Relaxed structures: Fm-3m SrCl2(110) on Fm-3m ZrO2(110)

1 cell of SrCl2(110) on 2 of ZrO2(110), with [1-10] along [001]; the film is strained by +3.2% and +3.2% in the plane and −3.1% along its normal. The learned potential PET-MAD placed the film on the substrate, for up to three pairs of terminations. DFT then relaxed up to 6 Å on each side of the interface, with the rest of the substrate held and the rest of the film rigid, and the same atoms of each slab alone.

The interface (16 Cl, 44 O, 8 Sr and 22 Zr atoms), relaxed in r2SCAN+rVV10:
90
Lattice="0 5.0807 0 -7.1852 0 0 0 0 50.4" pbc="T T F"
O -5.389 1.227 6.651
O -1.796 1.227 6.651
O -5.389 3.863 6.65
O -1.797 3.863 6.65
Zr -7.184 5.079 6.914
Zr -3.592 5.079 6.914
Zr -5.387 2.539 8.305
Zr -1.795 2.539 8.305
O -7.184 1.272 8.488
O -3.592 1.272 8.488
O -7.184 3.796 8.487
O -3.591 3.796 8.487
O -5.388 1.271 10.281
O -1.796 1.271 10.281
O -5.389 3.819 10.281
O -1.796 3.819 10.281
Zr -3.593 0 10.354
Zr 0 0 10.354
O -3.593 1.27 12.07
O 0 1.27 12.07
Zr -5.389 2.54 12.07
Zr -1.796 2.54 12.07
O -3.593 3.811 12.07
O 0 3.811 12.07
Zr -3.593 0 13.866
Zr 0 0 13.866
O -5.389 1.27 13.866
O -1.796 1.27 13.866
O -5.389 3.811 13.866
O -1.796 3.811 13.866
O -3.593 1.27 15.662
O 0 1.27 15.662
Zr -5.389 2.54 15.662
Zr -1.796 2.54 15.662
O -3.593 3.811 15.662
O 0 3.811 15.662
Zr -3.593 0 17.459
Zr 0 0 17.459
O -5.389 1.27 17.459
O -1.796 1.27 17.459
O -5.389 3.811 17.459
O -1.796 3.811 17.459
O -3.593 1.27 19.255
O 0 1.27 19.255
Zr -5.389 2.54 19.255
Zr -1.796 2.54 19.255
O -3.593 3.811 19.255
O 0 3.811 19.255
Zr -3.588 0.029 20.994
Zr -0.004 0.029 20.994
O -5.389 4.028 21.044
O -1.796 4.038 21.028
O -5.389 1.48 21.077
O -1.797 1.497 21.074
O -3.566 1.121 22.857
O -0.027 1.121 22.857
O -3.579 3.644 22.867
O -0.013 3.644 22.868
Zr -5.389 2.466 23.003
Zr -1.796 2.464 23.029
Zr -7.133 4.987 24.477
Zr -3.644 4.987 24.477
O -5.389 1.214 24.631
O -1.796 1.261 24.74
O -5.389 3.825 24.659
O -1.797 3.829 24.749
Sr -1.798 2.504 26.9
Cl -3.547 5.053 27.113
Cl -0.047 5.053 27.112
Cl -7.155 2.515 29.396
Cl -3.629 2.516 29.396
Sr -5.391 5.058 29.458
Sr -1.799 2.517 31.787
Cl -3.566 5.057 31.788
Cl -0.033 5.058 31.787
Cl -7.159 2.517 34.173
Cl -3.626 2.517 34.172
Sr -5.392 5.058 34.172
Sr -1.799 2.517 36.557
Cl -3.566 5.057 36.558
Cl -0.033 5.058 36.557
Cl -7.159 2.517 38.943
Cl -3.626 2.517 38.942
Sr -5.392 5.058 38.942
Cl -3.531 5.058 41.281
Cl -0.07 5.059 41.282
Sr -1.798 2.52 41.442
Sr -5.392 5.064 43.45
Cl -7.078 2.522 43.759
Cl -3.705 2.519 43.751

The strained slab of Fm-3m SrCl2(110) alone (16 Cl and 8 Sr atoms), relaxed in r2SCAN+rVV10:
24
Lattice="0 5.0807 0 -7.1852 0 0 0 0 30.24" pbc="T T F"
Cl -3.488 5.072 6.727
Cl -0.114 5.07 6.733
Sr -1.799 2.534 7.033
Sr -5.39 5.07 9.041
Cl -7.122 2.528 9.203
Cl -3.661 2.529 9.203
Sr -1.8 2.527 11.541
Cl -3.566 5.067 11.542
Cl -0.034 5.068 11.542
Cl -7.159 2.527 13.927
Cl -3.626 2.527 13.927
Sr -5.392 5.068 13.927
Sr -1.8 2.527 16.312
Cl -3.566 5.067 16.312
Cl -0.034 5.068 16.312
Cl -7.159 2.527 18.697
Cl -3.626 2.527 18.697
Sr -5.392 5.068 18.697
Cl -3.532 5.068 21.036
Cl -0.07 5.069 21.037
Sr -1.798 2.53 21.197
Sr -5.392 5.074 23.205
Cl -7.079 2.532 23.513
Cl -3.705 2.529 23.506
